Relaxed surfaces of Ag2ZnSiTe4 (I-4)

Miller indices refer to the conventional cell with roughly a = 6.3 Å, c = 11.9 Å. A slab's termination, or an adsorbate's site, needn't be the most stable one. Unless it was free, the lattice is the bulk crystal's, which may come from another functional.

A (101) slab (6 Ag, 3 Si, 12 Te and 3 Zn atoms), relaxed in r2SCAN+rVV10 with the first 10 atoms held:
24
Lattice="6.3027 0 0 -3.1514 6.6962 0 0 0 30.2344" pbc="T T F"
Te 1.517 5.831 11.912
Ag 3.151 3.73 12.761
Te 1.414 1.678 13.519
Ag 0 6.337 14.151
Te -1.517 4.195 14.979
Si 0 2.247 15.542
Te 4.889 0.25 16.196
Zn 3.151 4.853 16.932
Te 1.517 2.865 17.473
Ag 3.151 0.764 18.322
Te 0.888 4.567 7.667
Ag 3.019 5.981 8.232
Ag 2.842 3.168 8.936
Te 1.772 0.6 9.453
Si 0.028 5.224 9.959
Te -1.4 3.239 10.652
Zn 0.019 1.107 11.396
Te -1.732 5.391 19.05
Ag 0.194 3.55 19.856
Te 4.912 1.334 20.373
Si 3.192 6.029 21.109
Zn 2.806 1.823 21.769
Te 1.742 4.169 21.997
Te -1.632 6.667 22.971

A (110) slab (12 Ag, 6 Si, 24 Te and 6 Zn atoms), relaxed in r2SCAN+rVV10 with the first 24 atoms held:
48
Lattice="8.9134 0 0 0 11.8166 0 0 0 27.7701" pbc="T T F"
Te 8.84 4.454 11.5
Te 4.384 10.362 11.5
Ag 2.228 2.954 11.657
Zn 6.685 2.954 11.657
Zn 2.228 8.862 11.657
Ag 6.685 8.862 11.657
Te 4.53 4.454 11.813
Te 0.073 10.362 11.813
Te 6.841 1.454 13.812
Te 2.385 7.363 13.812
Si 0 0 13.885
Ag 4.457 0 13.885
Ag 0 5.908 13.885
Si 4.457 5.908 13.885
Te 2.072 1.454 13.958
Te 6.529 7.363 13.958
Te 4.384 4.454 15.957
Te 8.84 10.362 15.957
Zn 2.228 2.954 16.113
Ag 6.685 2.954 16.113
Ag 2.228 8.862 16.113
Zn 6.685 8.862 16.113
Te 0.073 4.454 16.27
Te 4.53 10.362 16.27
Te 4.944 10.635 7.233
Te 0.03 4.741 7.307
Ag 3.14 8.916 8.007
Zn 1.592 3.136 8.302
Te 7.136 7.808 9.046
Te 6.316 1.847 9.292
Si 4.612 11.78 9.362
Te 2.284 1.118 9.533
Si 8.84 6.032 9.465
Te 2.232 7.136 9.693
Ag 8.481 0.433 9.935
Ag 5.082 6.578 10.205
Ag 8.288 0.67 17.565
Ag 4.889 6.341 17.835
Te 2.225 1.227 18.077
Te 2.173 7.026 18.237
Si 4.53 0.123 18.305
Si 8.758 5.872 18.408
Te 7.054 7.755 18.478
Te 6.234 1.9 18.725
Zn 2.865 9.045 19.468
Ag 1.316 3.008 19.763
Te 8.426 4.726 20.537
Te 4.427 10.649 20.463

A (101) slab (12 Ag, 6 Si, 24 Te and 6 Zn atoms), relaxed in r2SCAN+rVV10 with the first 22 atoms held:
48
Lattice="7.4007 0 0 -2.033 11.4055 0 0 0 31.0834" pbc="T T F"
Te -0.087 1.847 11.912
Te 2.597 7.55 11.912
Ag 4.717 1.263 12.761
Ag 0 6.966 12.761
Te 3.6 3.709 13.519
Te -1.117 9.412 13.519
Ag 1.016 3.005 14.151
Ag 3.7 8.707 14.151
Te -0.275 5.289 14.979
Te 2.409 10.992 14.979
Si 4.717 4.746 15.542
Si 0 10.449 15.542
Te 0.828 1.173 16.196
Te 3.512 6.875 16.196
Zn 5.733 0.785 16.932
Zn 1.016 6.487 16.932
Te 4.63 3.11 17.473
Te -0.087 8.813 17.473
Ag 2.033 2.526 18.322
Ag 4.717 8.229 18.322
Te 0.916 4.973 19.08
Te 3.6 10.675 19.08
Te 6.287 2.969 7.784
Te 1.836 8.285 7.756
Ag 6.543 0.435 8.377
Ag -0.332 7.448 9.039
Ag 4.095 1.992 9.129
Te 2.341 4.122 9.273
Te 5.146 9.531 9.457
Si 2.663 9.093 9.888
Si 0.004 3.517 9.966
Te 6.143 5.588 10.742
Te 1.5 11.26 10.67
Zn 3.579 5.207 11.27
Zn -1.027 10.94 11.303
Ag 5.809 4.05 19.777
Ag 1.038 9.629 19.792
Te 1.915 0.713 20.398
Te 4.425 6.417 20.414
Si 6.862 0.385 21.038
Si 2.035 5.878 21.139
Zn 3.218 2.436 21.784
Zn 5.619 8.162 21.777
Te 5.793 2.451 22.007
Te 0.79 7.898 22.09
Ag 2.497 9.997 22.055
Te 2.063 4.326 23.056
Te 4.95 10.271 23.084

A (102) slab (10 Ag, 5 Si, 20 Te and 5 Zn atoms), relaxed in r2SCAN+rVV10 with the first 8 atoms held:
40
Lattice="6.3027 0 0 0 17.278 0 0 0 23.2428" pbc="T T F"
Te 4.668 14.942 11.51
Te 4.889 1.939 11.614
Si 0 4.041 11.638
Ag 0 8.36 11.638
Ag 0 12.68 11.638
Zn 0 16.999 11.638
Te 4.786 6.067 11.732
Te 4.565 10.493 11.695
Te 4.576 2.28 6.638
Te 4.849 6.428 7.235
Te 4.677 10.455 7.346
Te 4.303 15.081 7.318
Ag 5.736 0.139 7.908
Zn 5.819 4.018 7.902
Ag 5.712 12.897 8.021
Si 5.886 8.449 8.101
Ag 3.635 1.865 9.149
Te 1.639 8.497 9.409
Ag 3.154 6.088 9.491
Zn 3.149 10.748 9.507
Te 1.693 12.878 9.453
Si 3.087 15.014 9.455
Te 1.465 3.91 9.578
Te 1.653 17.09 9.571
Ag 3.159 2.029 13.777
Te 1.362 4.096 13.764
Te 1.758 8.251 13.762
Si 3.097 10.375 13.771
Te 1.804 12.594 13.785
Te 1.306 16.738 13.909
Zn 3.335 6 13.998
Ag 3.584 14.87 14.072
Zn 5.989 12.379 15.2
Si 5.484 16.481 15.157
Ag 5.39 3.527 15.318
Ag 5.793 7.849 15.283
Te 4.546 10.342 15.807
Te 4.336 1.125 16.119
Te 4.337 5.826 16.31
Te 4.975 14.43 16.456

A (103) slab (8 Ag, 4 Si, 16 Te and 4 Zn atoms), relaxed in r2SCAN+rVV10 with the first 12 atoms held:
32
Lattice="6.3027 0 0 -3.1514 11.1485 0 0 0 27.41" pbc="T T F"
Ag 3.151 0.459 11.375
Te 1.517 2.703 11.688
Zn 3.151 4.697 12.21
Te 1.738 6.878 12.616
Si 3.151 8.935 13.045
Te 1.635 10.904 13.53
Ag 0 2.024 13.88
Te 4.565 4.106 14.349
Ag 0 6.262 14.716
Te -1.635 8.507 15.028
Zn 0 10.5 15.551
Te 1.738 1.533 15.956
Te 0.998 3.642 7.505
Te 1.454 8.079 7.833
Ag 2.967 2.096 8.256
Ag 2.547 5.677 8.637
Te 5.033 0.885 9.323
Zn 2.801 9.463 9.36
Si -0.047 3.096 9.697
Te 4.798 5.136 10.212
Ag 0.425 7.247 10.2
Te -1.597 9.284 11.079
Si 3.168 3.564 16.383
Te 1.794 5.686 16.809
Ag 3.546 7.867 17.492
Te 1.332 9.744 17.693
Ag -0.111 1.011 18.007
Zn -0.288 5.238 18.213
Te 4.508 3.16 18.484
Si -0.764 9.364 18.992
Te -1.346 7.073 19.734
Te -1.856 11.11 20.174
